Relaxed surfaces of CrSi (P213)

Miller indices refer to the conventional cell with roughly a = 4.6 Å. A slab's termination, or an adsorbate's site, needn't be the most stable one. Unless it was free, the lattice is the bulk crystal's, which may come from another functional.

A (201) slab (20 Cr and 20 Si atoms, net moment 20.1 μB), relaxed in r2SCAN with the first 8 atoms held:
40
Lattice="4.6205 0 0 -0.0342 10.3012 0 0 0 23.2232" pbc="T T F"
Si 2.658 1.46 11.285
Cr 1.731 6.553 11.304
Cr 2.765 3.912 11.379
Si 1.731 9.136 11.493
Si 4.115 7.425 11.616
Cr 0.43 2.34 11.738
Si 0.377 4.768 11.938
Cr 3.991 9.968 11.863
Si 1.899 1.259 7.103
Cr 1.611 9.048 7.148
Si 2.909 3.503 7.167
Cr 2.886 6.05 7.167
Si 3.911 8.812 7.295
Cr 0.597 4.314 7.532
Cr 4.205 1.516 7.759
Si 0.577 6.792 7.761
Cr 1.783 2.45 9.244
Si 2.586 7.646 9.217
Cr 2.762 10.135 9.188
Si 1.802 4.995 9.433
Si 4.154 3.312 9.504
Cr 0.376 8.512 9.642
Cr 4.061 5.867 9.75
Si 0.459 0.631 9.93
Cr 1.739 0.371 13.403
Si 2.655 5.656 13.356
Cr 2.761 8.054 13.421
Si 1.708 2.943 13.58
Si 4.099 1.302 13.688
Cr 0.412 6.418 13.803
Cr 3.961 3.806 13.893
Si 0.379 8.801 13.924
Cr 1.716 4.531 15.449
Si 2.661 9.592 15.4
Cr 2.61 1.788 15.589
Si 1.825 7.127 15.571
Si 4.045 5.227 15.822
Cr 0.372 0.281 15.903
Si 0.233 2.779 16.03
Cr 4.093 7.712 16.039
